Relaxed structures from a DFT study of gaseous GaClBr2; name: dibromochlorogallium

They can include metastable forms and fragments. An ion may have rearranged or come apart. Learned potentials proposed many of the starting structures.

The neutral form of GaClBr2 (2 Br, 1 Cl and 1 Ga atoms, singlet), relaxed in ωB97X-D3(BJ):
4
pbc="F F F"
Ga -0.009 -0.024 -0.007
Cl -0.63 -1.922 -0.695
Br -0.838 1.83 -0.97
Br 1.477 0.116 1.672

The cation of GaClBr2 (2 Br, 1 Cl and 1 Ga atoms, charge +1, doublet), relaxed in ωB97X-D3(BJ):
4
pbc="F F F"
Ga -0.086 -0.331 -0.132
Cl -0.578 -2.178 -0.858
Br -0.338 1.89 -0.664
Br 1.002 0.62 1.654

The anion of GaClBr2 (2 Br, 1 Cl and 1 Ga atoms, charge -1, doublet), relaxed in ωB97X-D3(BJ):
4
pbc="F F F"
Ga 0.368 -0.218 -0.478
Cl -1.22 -1.749 -0.051
Br -0.744 1.841 -1.029
Br 1.595 0.126 1.559
